Relaxed surfaces of Li2CdI4 (Pnma)

Miller indices refer to the conventional cell with roughly a = 14.8 Å, b = 8.7 Å, c = 7.0 Å. A slab's termination, or an adsorbate's site, needn't be the most stable one. Unless it was free, the lattice is the bulk crystal's, which may come from another functional.

A (100) slab (4 Cd, 16 I and 8 Li atoms), relaxed in r2SCAN+rVV10 with the first 12 atoms held:
28
Lattice="7.193 0 0 0 8.5892 0 0 0 28.7922" pbc="T T F"
I 1.838 2.147 11.943
I 2.151 6.442 11.99
Cd 6.586 6.442 11.965
I 5.346 0.053 13.187
I 5.346 4.241 13.187
Li 0.014 2.147 14.189
Li 3.61 6.442 14.603
I 1.75 4.348 15.605
I 1.75 8.536 15.605
Cd 2.989 2.147 16.827
I 5.748 2.147 16.802
I 5.435 6.442 16.849
I 1.942 0.013 8.11
I 1.942 4.281 8.11
Li 0.482 6.442 8.331
I 5.11 2.147 9.266
Cd 0.641 2.147 9.394
I 5.278 6.442 9.452
Li 3.627 0.119 10.664
Li 3.627 4.176 10.664
Li 0.03 4.413 18.128
Li 0.03 8.47 18.128
I 1.681 2.147 19.34
Cd 4.238 6.442 19.398
I 1.513 6.442 19.526
Li 4.078 2.147 20.461
I 5.538 4.308 20.682
I 5.538 8.576 20.682

A (101) slab (8 Cd, 32 I and 16 Li atoms), relaxed in r2SCAN+rVV10 with the first 22 atoms held:
56
Lattice="8.5892 0 0 0 16.4791 0 0 0 27.3232" pbc="T T F"
Cd 6.442 2.453 11.529
I 6.442 16.119 11.533
I 2.147 15.939 11.794
Li 2.147 4.724 11.941
Li 2.147 12.952 11.966
I 2.147 10.135 12.627
I 6.442 10.041 12.929
I 0.053 3.011 13.177
I 4.241 3.011 13.177
Li 0 0 13.662
Li 4.295 0 13.662
Li 0 8.24 13.662
Li 4.295 8.24 13.662
I 4.348 13.468 14.146
I 8.536 13.468 14.146
I 2.147 6.438 14.394
I 6.442 6.344 14.696
Li 6.442 3.527 15.357
Li 6.442 11.755 15.382
I 6.442 0.54 15.53
I 2.147 0.361 15.791
Cd 2.147 14.027 15.794
I 8.309 16.394 7.554
I 1.985 9.222 7.733
I 4.205 16.328 7.737
Li 4.179 10.629 8.082
Li 4.414 2.464 8.225
I 6.449 9.155 8.286
I 6.611 3.742 9.038
Li 6.518 14.929 9.037
Cd 1.833 0.487 9.193
I 2.146 3.326 9.357
Li 6.407 6.585 9.459
I 4.441 12.704 9.8
I 0.177 12.825 9.79
Cd 2.102 8.486 10.351
Cd 6.739 11.073 10.373
I 0.007 6.719 11.11
I 4.22 6.715 11.066
I 4.302 9.76 16.213
I 8.515 9.764 16.257
Cd 2.444 5.407 16.95
Cd 6.397 7.993 16.973
I 4.471 3.654 17.533
I 0.146 3.775 17.523
Li 2.113 9.894 17.864
I 6.441 13.153 17.966
Cd 6.128 15.992 18.13
Li 2.223 1.551 18.286
I 2.316 12.738 18.285
I 2.154 7.324 19.037
Li 0.119 14.015 19.098
Li 8.473 5.85 19.241
I 8.499 0.151 19.586
I 6.28 7.258 19.59
I 4.014 0.085 19.769

A (121) slab (12 Cd, 48 I and 24 Li atoms), relaxed in r2SCAN+rVV10 with the first 30 atoms held:
84
Lattice="16.4791 0 0 -6.2793 15.5338 0 0 0 25.8352" pbc="T T F"
I 6.583 12.332 10.857
I 0.477 13.343 11.4
I 3.616 5.517 11.489
I 3.299 9.564 11.533
I 6.344 2.049 11.7
Li 3.527 2.6 12.066
Li 11.755 2.621 12.08
I 0.54 2.744 12.161
I -2.779 10.728 12.306
Cd 10.887 10.731 12.308
I -0.128 7.393 12.606
I -3.268 15.101 12.694
Li 0 0 12.918
Li 8.24 0 12.918
Cd 8.082 3.892 12.923
Li -3.14 7.767 12.918
Li 5.1 7.767 12.918
Cd 2.117 11.642 12.912
I 13.468 0.433 13.141
I 10.328 8.141 13.23
Cd -0.687 4.803 13.528
I 12.979 4.806 13.53
I 9.66 12.79 13.674
Li -1.555 12.913 13.755
Li 6.673 12.934 13.769
I 3.856 13.484 14.135
I 6.901 5.969 14.302
I 6.583 10.017 14.347
I 9.723 2.191 14.435
I 3.616 3.201 14.978
I 6.938 14.415 7.206
I 6.642 4.19 7.802
I 3.716 7.859 7.785
I 3.152 12.175 8.072
I -2.402 12.911 8.372
I 0.389 5.233 8.58
I -0.176 9.467 8.873
Li 0.469 12.056 8.929
Li 8.516 12.954 8.979
I 3.148 1.988 9.051
Cd 5.013 14.009 9.134
Li 4.757 10.098 9.23
Cd 5.306 6.071 9.282
Li 0.358 2.43 9.377
Cd 14.323 5.298 9.54
Li -2.682 10.317 9.499
I 10.32 10.631 9.542
Li 8.09 2.764 9.587
I 13.441 2.735 9.659
Li 1.698 7.596 9.809
I 12.729 7.477 9.911
Cd -3.577 14.892 9.897
I 10.047 15.039 9.921
I 9.973 0.571 10.493
Li 9.702 7.631 10.543
I 6.969 8.093 10.475
I 9.773 4.691 10.814
I 0.427 10.842 15.021
Li 0.498 7.902 15.292
I 0.227 14.962 15.342
I 3.231 7.441 15.361
I 0.153 0.495 15.914
Cd 13.776 0.642 15.938
I -2.529 8.056 15.924
Li 8.502 7.938 16.026
I -3.241 12.798 16.176
Li 2.11 12.77 16.248
I -0.121 4.902 16.293
Li 12.882 5.217 16.336
Cd -4.123 10.236 16.295
Li 9.842 13.104 16.458
Li 5.443 5.436 16.605
Cd 4.894 9.463 16.553
Cd 5.187 1.525 16.701
I 7.052 13.546 16.784
Li 1.684 2.58 16.856
Li 9.731 3.478 16.906
I 10.376 6.067 16.962
I 9.811 10.301 17.255
I 12.602 2.623 17.463
I 7.048 3.359 17.763
I 3.558 11.343 18.033
I 6.484 7.675 18.05
I 3.262 1.119 18.63

A (010) slab (8 Cd, 32 I and 16 Li atoms), relaxed in r2SCAN+rVV10:
56
Lattice="7.193 0 0 0 14.8264 0 0 0 31.6648" pbc="T T F"
I 5.174 12.372 7.028
I 5.53 4.546 7.323
Li 6.685 14.518 7.597
I 2.219 6.222 9.198
Cd 6.657 6.118 9.288
I 5.483 8.691 9.323
I 1.351 13.349 9.303
I 5.297 1.149 9.446
Cd 4.137 13.383 9.396
Li 3.861 3.914 9.52
Li 7.037 10.817 10.017
I 1.759 2.494 11.342
Li 3.707 7.441 11.32
Li 0.006 0.026 11.518
I 5.428 5.01 11.644
I 1.933 9.896 11.555
I 5.372 12.347 11.685
Cd 2.994 1.317 13.563
I 1.762 13.602 13.642
I 5.758 1.326 13.67
Li 0.028 3.939 13.695
I 1.905 6.113 13.67
Cd 0.632 8.595 13.702
I 5.076 8.699 13.694
Li 3.525 11.283 13.822
I 1.792 2.503 15.81
Li 3.645 7.332 15.809
I 5.455 12.349 15.782
Li 0.049 0.081 15.856
I 5.388 4.91 15.854
I 1.858 9.891 15.883
Li 7.122 10.957 17.843
I 5.502 1.3 17.994
Li 3.625 3.474 17.97
I 2.161 6.087 17.995
I 5.359 8.638 18.023
I 1.48 13.541 17.971
Cd 4.229 13.645 17.962
Cd 6.591 6.097 18.102
I 1.831 2.403 20.021
I 1.775 9.893 19.98
Li 3.602 7.387 20.147
I 5.53 12.343 20.11
I 5.355 4.919 20.322
Li 0.111 14.799 20.345
Li 3.44 11.423 21.648
Li 0.264 3.499 22.145
I 1.701 6.264 22.219
Cd 0.54 8.857 22.268
I 1.887 13.548 22.342
Cd 3.061 1.295 22.377
I 4.947 8.891 22.362
I 5.815 1.191 22.467
Li 3.088 7.722 24.067
I 1.933 2.867 24.341
I 1.578 9.868 24.637

A (110) slab (8 Cd, 32 I and 16 Li atoms), relaxed in r2SCAN+rVV10 with the first 38 atoms held:
56
Lattice="7.193 0 0 0 17.1347 0 0 0 32.9603" pbc="T T F"
Cd 2.989 2.18 12.125
I 5.748 2.202 12.112
I 5.346 6.379 12.112
I 5.355 10.729 12.136
I 5.443 15 12.204
I 1.846 12.855 13.324
I 1.75 4.341 13.416
I 2.151 8.518 13.416
Cd 6.586 8.54 13.404
I 1.758 17.126 13.393
Li 3.583 15.183 14.518
Li 0 2.153 14.622
Li 3.596 10.72 14.622
Li 3.61 6.257 14.726
Cd 0.607 12.9 15.841
I 5.042 12.922 15.828
I 5.443 17.099 15.828
I 5.435 4.314 15.852
I 5.346 8.585 15.92
I 1.75 6.44 17.04
I 1.445 2.103 17.132
Cd 4.204 2.125 17.12
I 1.838 10.712 17.109
I 1.846 15.061 17.132
Li 0.014 8.768 18.234
Li 0 4.306 18.338
Li 3.596 12.873 18.338
Li 7.179 16.977 18.442
I 5.748 6.508 19.544
I 5.346 10.685 19.544
I 5.443 2.171 19.636
Cd 2.989 6.486 19.557
I 5.355 15.034 19.568
I 1.846 0.026 20.756
I 1.758 4.297 20.825
I 1.75 8.646 20.848
I 2.151 12.824 20.848
Cd 6.586 12.845 20.836
Li 6.886 14.941 7.725
I 5.449 0.027 8.341
I 5.411 12.768 8.296
I 1.729 2.375 9.631
I 1.526 14.889 9.729
Cd 4.302 14.944 9.659
Li 0.124 0.202 10.695
Li 7.173 4.468 11.335
Li 6.968 12.793 11.456
Li 3.371 2.233 21.504
Li 3.576 10.558 21.625
Li 3.72 14.823 22.266
I 5.123 0.137 23.231
Cd 0.706 0.081 23.301
I 5.325 12.65 23.329
I 1.853 14.999 24.619
I 1.814 2.257 24.665
Li 3.29 0.085 25.235

A (211) slab (12 Cd, 48 I and 24 Li atoms), relaxed in r2SCAN+rVV10 with the first 39 atoms held:
84
Lattice="11.2033 0 0 -1.9669 18.4788 0 0 0 29.0895" pbc="T T F"
I 0.607 17.273 11.497
I 8.072 15.694 11.615
I 3.392 6.411 11.674
Li 0 0 12.056
Li -0.983 9.239 12.056
I 5.845 12.068 12.439
I 1.164 2.785 12.498
I 8.629 1.205 12.616
Cd 5.875 7.115 12.775
Li 3.964 3.637 13.03
I 1.591 10.122 13.05
Li 9.566 3.969 13.278
I -0.466 6.606 13.496
I 4.101 15.809 13.545
I 6.766 4.724 13.941
I 0.243 14.008 13.882
Cd 8.963 15.265 14.24
Li 2.309 7.594 14.269
Li 1.326 16.833 14.269
Cd 4.891 18.402 14.297
I 9.055 10.463 14.596
I 4.375 1.18 14.656
I 5.084 8.581 15.042
I -1.449 17.857 14.992
Li 6.256 11.218 15.26
I 3.028 5.066 15.487
Li 0.654 11.55 15.507
Cd 9.947 8.072 15.763
I 7.192 13.982 15.922
I 3.454 12.403 16.039
I 9.977 3.119 16.099
Li 5.602 5.948 16.481
Li 4.618 15.187 16.481
I 1.226 8.777 16.864
I 5.783 17.972 16.923
I 2.044 16.393 17.04
Cd 1.256 3.824 17.199
Li 10.549 0.346 17.455
I 8.176 6.83 17.475
I 3.41 0.971 7.226
I 6.979 11.73 7.585
I 5.759 5.845 7.664
I 10.33 8.058 7.83
Li 4.235 3.501 8.105
I 1.769 4.872 8.11
Cd 9.21 10.444 8.366
Li 8.133 6.541 8.752
Li 3.645 6.898 8.97
I 10.671 0.682 9.108
I 3.65 9.731 9.098
I 4.866 17.376 9.381
Cd 4.306 0.104 9.667
Cd 0.364 3.22 9.817
Li 8.028 1.457 9.916
Li 6.13 10.635 9.958
I 2.705 13.883 10.094
I 8.996 4.411 10.284
I -1.056 11.788 10.605
I 5.195 2.648 10.656
I 7.589 8.397 10.954
Li 0.133 14.442 11.079
Li 5.201 15.174 11.093
Cd 3.289 11.452 11.311
Li 4.976 0.938 17.387
Cd -0.166 15.089 17.931
I 6.203 3.336 18.033
I -0.515 12.409 18.008
I 2.307 1.445 18.275
I 6.776 10.691 18.475
Li 7.645 13.664 18.688
Cd 4.16 11.858 18.754
I 4.399 7.034 18.963
Li 8.922 4.164 19.108
I 8.945 16.305 19.149
I 0.525 5.463 19.421
Li 1.904 8.051 19.436
I 5.039 14.46 19.42
Li 6.894 8.025 19.645
I 9.861 1.762 20.036
Cd 5.231 4.64 20.371
Li 1.139 2.833 20.521
I 2.526 10.536 20.514
I 7.633 5.773 21.321
I 3.44 3.426 22.011
